Relaxed structures: Im-3m Li(110) on Cmcm YSi(001)

16 cells of Li(110) on 6 of YSi(001), with [3-35] along [1-10]; the film is strained by +0.4% and −1.5% in the plane and +0.0% along its normal. The learned potential PET-MAD placed the film on the substrate, for up to three pairs of terminations. DFT then relaxed up to 6 Å on each side of the interface, with the rest of the substrate held and the rest of the film rigid, and the same atoms of each slab alone.

The interface (Li80Si36Y36), relaxed in r2SCAN+rVV10:
152
Lattice="-4.2762 10.5256 0 -10.6906 -5.2628 0 0 0 34.56" pbc="T T F"
Y -8.553 -1.405 6.6
Y -4.277 -1.405 6.6
Si -10.694 0.631 6.575
Si -6.418 0.631 6.575
Si -2.141 0.631 6.575
Y -10.691 3.858 6.6
Y -6.415 3.858 6.6
Y -2.139 3.858 6.6
Si -12.832 5.894 6.575
Si -8.556 5.894 6.575
Si -4.279 5.894 6.575
Y -4.277 9.121 6.6
Y -10.69 -3.775 8.497
Si -10.69 -0.788 8.507
Si -6.414 -0.788 8.507
Si -2.138 -0.788 8.507
Y -12.828 1.488 8.497
Y -8.552 1.488 8.497
Y -4.275 1.488 8.497
Si -12.828 4.475 8.507
Si -8.552 4.475 8.507
Si -4.276 4.475 8.507
Y -10.69 6.751 8.497
Y -6.413 6.751 8.497
Y -8.553 -1.492 10.43
Y -4.276 -1.492 10.43
Si -10.691 0.765 10.449
Si -6.415 0.765 10.449
Si -2.139 0.765 10.449
Y -10.691 3.77 10.43
Y -6.415 3.77 10.43
Y -2.138 3.77 10.43
Si -12.829 6.028 10.449
Si -8.553 6.028 10.449
Si -4.277 6.028 10.449
Y -4.276 9.033 10.43
Si -10.692 -0.822 12.342
Si -6.413 -0.819 12.335
Si -2.136 -0.814 12.349
Si -8.554 4.448 12.348
Si -4.275 4.448 12.338
Y -10.69 -3.809 12.376
Y -12.825 1.462 12.362
Y -8.558 1.459 12.361
Y -4.272 1.463 12.36
Si -12.822 4.447 12.355
Y -10.691 6.721 12.368
Y -6.421 6.727 12.359
Y -8.556 -1.496 14.302
Y -4.276 -1.486 14.3
Si -10.692 0.748 14.298
Si -6.411 0.773 14.259
Si -2.149 0.772 14.311
Y -10.682 3.778 14.329
Y -6.418 3.781 14.297
Y -2.144 3.771 14.316
Si -12.811 6.035 14.313
Si -8.558 6.036 14.297
Si -4.281 6.046 14.257
Y -4.273 9.049 14.316
Y -12.837 1.495 16.121
Y -8.543 1.482 16.12
Y -6.409 6.771 16.124
Y -10.683 -3.76 16.156
Si -6.421 -0.682 16.178
Y -4.313 1.523 16.172
Si -4.289 4.614 16.204
Y -10.67 6.779 16.221
Si -10.697 -0.706 16.281
Si -2.163 -0.675 16.277
Si -12.802 4.58 16.283
Si -8.525 4.572 16.27
Li -8.424 -1.369 17.645
Li -4.416 -1.37 17.602
Li -10.621 3.922 17.626
Li -6.306 3.904 17.637
Li -4.253 9.223 17.564
Li -2.297 3.952 17.675
Li -2.2 0.922 18.442
Li -6.418 0.557 18.476
Li -10.721 0.815 18.462
Li -8.43 5.945 18.538
Li -4.301 6.023 18.496
Li -12.848 6.009 18.581
Li -6.461 8.652 18.792
Li -10.686 -2.029 18.881
Li -12.803 3.092 18.907
Li -8.413 2.807 18.974
Li -4.446 2.597 19.66
Li -6.204 -1.974 20.173
Li -0.575 0.48 20.625
Li -9.178 -0.073 20.742
Li -10.346 5.637 20.697
Li -3.771 -0.165 20.782
Li -12.638 0.908 20.751
Li -4.612 8.058 20.783
Li -8.905 -3.007 20.93
Li -10.284 2.733 20.882
Li -1.866 3.236 20.89
Li -7.542 7.23 20.926
Li -6.687 1.382 21.042
Li -7.337 4.293 20.968
Li -4.702 5.093 21.07
Li -12.908 4.45 21.204
Li -10.633 -2.386 23.318
Li -7.961 -1.07 23.318
Li -5.288 0.245 23.318
Li -11.034 0.574 23.318
Li -2.615 1.561 23.318
Li -8.361 1.89 23.318
Li -5.689 3.206 23.318
Li -11.435 3.535 23.318
Li -3.016 4.521 23.318
Li -8.762 4.85 23.318
Li -14.509 5.179 23.318
Li -6.09 6.166 23.318
Li -11.836 6.495 23.318
Li -3.417 7.482 23.318
Li -9.163 7.811 23.318
Li -6.491 9.126 23.318
Li -9.1 -3.212 25.733
Li -6.427 -1.896 25.733
Li -12.173 -1.567 25.733
Li -3.754 -0.58 25.733
Li -9.501 -0.251 25.733
Li -1.082 0.736 25.733
Li -6.828 1.065 25.733
Li -12.574 1.393 25.733
Li -4.155 2.38 25.733
Li -9.902 2.709 25.733
Li -7.229 4.025 25.733
Li -12.975 4.354 25.733
Li -4.556 5.341 25.733
Li -10.302 5.67 25.733
Li -7.63 6.985 25.733
Li -4.957 8.301 25.733
Li -10.641 -2.382 28.093
Li -7.968 -1.067 28.093
Li -5.296 0.249 28.093
Li -11.042 0.578 28.093
Li -2.623 1.565 28.093
Li -8.369 1.894 28.093
Li -5.696 3.209 28.093
Li -11.443 3.538 28.093
Li -3.024 4.525 28.093
Li -8.77 4.854 28.093
Li -14.516 5.183 28.093
Li -6.097 6.17 28.093
Li -11.844 6.498 28.093
Li -3.425 7.485 28.093
Li -9.171 7.814 28.093
Li -6.498 9.13 28.093

The strained slab of Im-3m Li(110) alone (Li80), relaxed in r2SCAN+rVV10:
80
Lattice="-4.2762 10.5256 0 -10.6906 -5.2628 0 0 0 23.04" pbc="T T F"
Li -10.64 -2.397 6.748
Li -7.967 -1.082 6.748
Li -5.295 0.234 6.748
Li -11.041 0.563 6.748
Li -2.622 1.55 6.748
Li -8.368 1.879 6.748
Li -5.696 3.194 6.748
Li -11.442 3.523 6.748
Li -3.023 4.51 6.748
Li -8.769 4.839 6.748
Li -14.515 5.168 6.748
Li -6.097 6.155 6.748
Li -11.843 6.484 6.748
Li -3.424 7.471 6.748
Li -9.17 7.799 6.748
Li -6.497 9.115 6.748
Li -9.097 -3.224 9.107
Li -6.425 -1.908 9.107
Li -12.171 -1.58 9.107
Li -3.752 -0.593 9.107
Li -9.498 -0.264 9.107
Li -1.08 0.723 9.107
Li -6.826 1.052 9.107
Li -12.572 1.381 9.107
Li -4.153 2.368 9.107
Li -9.899 2.696 9.107
Li -7.227 4.012 9.107
Li -12.973 4.341 9.107
Li -4.554 5.328 9.107
Li -10.3 5.657 9.107
Li -7.628 6.972 9.107
Li -4.955 8.288 9.107
Li -10.632 -2.402 11.517
Li -7.959 -1.086 11.517
Li -5.287 0.23 11.517
Li -11.033 0.558 11.517
Li -2.614 1.545 11.517
Li -8.36 1.874 11.517
Li -5.688 3.19 11.517
Li -11.434 3.519 11.517
Li -3.015 4.506 11.517
Li -8.761 4.834 11.517
Li -14.508 5.164 11.517
Li -6.089 6.15 11.517
Li -11.835 6.479 11.517
Li -3.416 7.466 11.517
Li -9.162 7.795 11.517
Li -6.49 9.111 11.517
Li -9.099 -3.227 13.932
Li -6.426 -1.911 13.932
Li -12.172 -1.583 13.932
Li -3.753 -0.596 13.932
Li -9.499 -0.267 13.932
Li -1.081 0.72 13.932
Li -6.827 1.049 13.932
Li -12.573 1.378 13.932
Li -4.154 2.364 13.932
Li -9.9 2.694 13.932
Li -7.228 4.009 13.932
Li -12.974 4.338 13.932
Li -4.555 5.325 13.932
Li -10.301 5.654 13.932
Li -7.629 6.97 13.932
Li -4.956 8.285 13.932
Li -10.64 -2.398 16.292
Li -7.967 -1.082 16.292
Li -5.295 0.233 16.292
Li -11.041 0.562 16.292
Li -2.622 1.549 16.292
Li -8.368 1.878 16.292
Li -5.695 3.194 16.292
Li -11.442 3.522 16.292
Li -3.023 4.509 16.292
Li -8.769 4.838 16.292
Li -14.515 5.167 16.292
Li -6.096 6.154 16.292
Li -11.842 6.483 16.292
Li -3.424 7.47 16.292
Li -9.17 7.798 16.292
Li -6.497 9.114 16.292
